Relaxed point defects in W2C (Pbcn)

Each is one defect in a periodic cell, named by the atoms that it adds and removes. Nearby atoms may have rearranged, and its site needn't be the most stable one. Unless it was free, the lattice is the bulk crystal's, which may come from another functional.

One interstitial Ne atom (C24NeW48), relaxed in r2SCAN with the lattice free:
73
Lattice="4.7685 -6.0982 5.2116 4.7501 -6.0996 -5.1964 14.2801 0.0018 0.0252" pbc="T T T"
C 7.125 -6.875 -3.908
C 11.817 -6.907 -3.926
C 16.656 -6.811 -3.863
W 12.968 -5.426 -3.167
W 8.293 -8.417 -3.02
W 13.018 -8.424 -2.992
W 17.815 -8.37 -2.955
W 8.342 -5.361 -3.027
W 17.889 -5.356 -2.966
W 15.793 -3.487 -2.378
W 5.931 -6.878 -2.17
W 10.652 -6.86 -2.158
W 5.973 -3.819 -2.18
W 10.713 -3.837 -2.17
W 15.535 -6.974 -2.115
C 9.512 -8.429 -1.302
C 14.275 -8.437 -1.28
C 19.048 -8.431 -1.265
C 7.138 -5.37 -1.306
C 11.938 -5.342 -1.288
C 16.621 -5.348 -1.257
Ne 14.281 -4.766 -1.275
C 14.286 -2.365 -1.266
C 4.762 -2.318 -1.306
C 9.505 -2.32 -1.296
W 8.31 -9.91 -0.411
W 13.061 -9.918 -0.407
W 17.821 -9.938 -0.411
W 13.02 -6.97 -0.43
W 8.358 -6.858 -0.448
W 17.895 -6.878 -0.391
W 3.556 -3.83 -0.42
W 8.31 -3.819 -0.42
W 3.603 -0.77 -0.418
W 8.323 -0.764 -0.441
W 13.133 -0.734 -0.375
W 12.761 -3.49 -0.163
W 10.7 -11.463 0.442
W 15.406 -11.454 0.42
W 10.753 -8.426 0.398
W 15.507 -8.411 0.446
W 20.287 -8.372 0.432
W 5.927 -5.359 0.413
W 10.675 -5.363 0.422
W 5.955 -2.325 0.412
W 15.494 -2.345 0.433
W 20.192 -11.424 0.498
W 10.663 -2.226 0.483
W 15.597 -5.413 0.62
C 9.537 -9.911 1.3
C 14.276 -9.901 1.315
C 7.156 -6.825 1.289
C 11.893 -6.847 1.311
C 4.769 -3.813 1.315
C 9.507 -3.797 1.31
C 14.301 -3.844 1.286
C 19.024 -9.934 1.378
C 16.738 -6.924 1.382
W 8.391 -8.335 2.144
W 13.07 -8.398 2.176
W 17.901 -5.354 2.23
W 8.358 -5.342 2.174
W 13.136 -5.347 2.164
W 17.838 -8.46 2.256
W 10.708 -6.862 3.026
W 5.927 -6.836 3.017
W 5.99 -3.812 3.029
W 10.725 -3.825 3.036
W 15.446 -6.868 3.07
W 15.503 -3.832 3.065
C 7.158 -5.376 3.911
C 11.898 -5.361 3.901
C 16.664 -5.37 3.945
